Hexagonal Cd2Cl3Br from first principles

This crystal was built from Mg2Cl3Br (P-6m2; itself a randomly generated crystal) by replacing Mg by Cd.

How was it computed?
The geometry is from PBEsol (VASP, 450 eV cutoff) under symmetry constraints. Single-point runs followed with the hybrid HSE06+D4 (our DFT code). Values from the machine-learned potential PET-OMAD-S+D3(BJ) follow a separate relaxation.

A machine-learned potential finds that this structure, once disturbed, distorts and gains at least 136 meV per atom. The formation energy's elemental references include the Br2 molecule.

Where are the atoms?
The crystal is hexagonal (P-6m2). Its primitive cell in POSCAR format:
Cd2Cl3Br
1.0
4.5154 0 0
-2.2577 3.9104 0
0 0 10.2273
Cd Cl Br
2 3 1
Direct
0.6667 0.3333 0.7563
0.6667 0.3333 0.2437
0.6667 0.3333 0
0.3333 0.6667 0.7588
0.3333 0.6667 0.2412
0.6667 0.3333 0.5

What does the calculation predict?
Property | Method and value
Band gap (eV) | PBEsol gives 0.98, HSE06+D4 gives 2.40
Formation energy (eV/atom) | PBEsol gives −0.894, PET-OMAD-S+D3(BJ) gives −0.922
Volume per atom (Å³) | PBEsol gives 30.10, PET-OMAD-S+D3(BJ) gives 29.13
Harmonic-mean electron mass (m_e) | PBEsol gives 0.232
Highest TO phonon at Γ (cm⁻¹) | PBEsol gives 298, PET-OMAD-S+D3(BJ) gives 311

In PBEsol the gap is direct; the valence edge is mainly Br p; the conduction edge is mainly Cd s.

What is known of its stability?
At 0 K, PBEsol finds it unstable, with imaginary vibration at the zone centre (down to 32i cm⁻¹).

Computing times, on virtual CPUs of a shared Intel Xeon (Granite Rapids) server
Method | k-points | One run
PBEsol (VASP) | 6×6×2 | not given
r2SCAN (our DFT code) | 6×6×2 | 48 s on 1 CPU
HSE06+D4 (our DFT code) | 3×3×1 | 28 s on 1 CPU
PET-OMAD-S+D3(BJ) | n/a | under 1 s on 1 CPU
One run is the wall time to compute the 6-atom cell from scratch, at fixed geometry with those k-points, plus any analysis of its bands, orbitals and charges, which differs between methods.